Relaxed point defects in ScRh3Ge2 (Imma)

Each is one defect in a periodic cell, named by the atoms that it adds and removes. Nearby atoms may have rearranged, and its site needn't be the most stable one. Unless it was free, the lattice is the bulk crystal's, which may come from another functional.

One interstitial He atom (Ge16HeRh24Sc8), relaxed in LDA with the lattice free:
49
Lattice="-7.2551 -0.0007 5.5111 -7.2789 0.0003 -5.5424 -0.0122 -9.3782 -5.5258" pbc="T T T"
Ge -7.252 -8.645 -10.114
Sc -7.199 -7.168 -7.435
Sc -10.665 -6.953 -6.459
Ge -7.263 -3.945 -6.527
Sc -3.69 -6.954 -6.433
Rh -9.361 -9.324 -5.682
Rh -5.143 -9.33 -5.674
Rh -2.093 -9.312 -5.671
Rh -9.368 -4.654 -5.446
Rh -5.146 -4.614 -5.45
Ge -7.253 -8.644 -4.592
Ge -7.259 -5.452 -4.436
Rh -5.457 -7.038 -4.269
Rh -9.069 -7.062 -4.176
Rh -1.803 -7.061 -4.157
Rh -12.683 -7.085 -4.087
Ge -10.88 -8.671 -3.919
Ge -3.629 -8.634 -3.91
Ge -10.886 -5.479 -3.763
Ge -3.632 -5.478 -3.752
Sc -7.224 -2.443 -3.676
Rh -8.774 -0.092 -2.915
Rh -5.725 -0.129 -2.89
Rh -12.996 -4.793 -2.68
Rh -8.777 -4.796 -2.674
Rh -1.511 -4.805 -2.654
Rh -5.742 -4.705 -2.717
Sc -7.478 -7.17 -1.895
Ge -10.879 -0.781 -1.842
Ge -3.609 -0.799 -1.814
Ge -10.872 -3.964 -1.68
Ge -3.621 -3.96 -1.661
Rh -12.688 -2.379 -1.476
He -5.429 -7.062 -1.407
Rh -9.063 -2.373 -1.412
Rh -5.438 -2.365 -1.353
Rh -1.796 -2.372 -1.395
Ge -7.255 -0.78 -1.149
Ge -7.247 -3.965 -0.987
Rh -12.384 -0.04 -0.112
Rh -9.353 -4.657 0.084
Rh -5.127 -4.632 0.114
Sc -10.898 -2.302 0.845
Sc -3.638 -2.256 0.869
Ge -7.231 -5.489 1.098
Sc -7.204 -2.489 1.842
Rh -8.759 -0.093 2.616
Rh -5.721 -0.113 2.6
Ge -7.227 -0.784 4.374
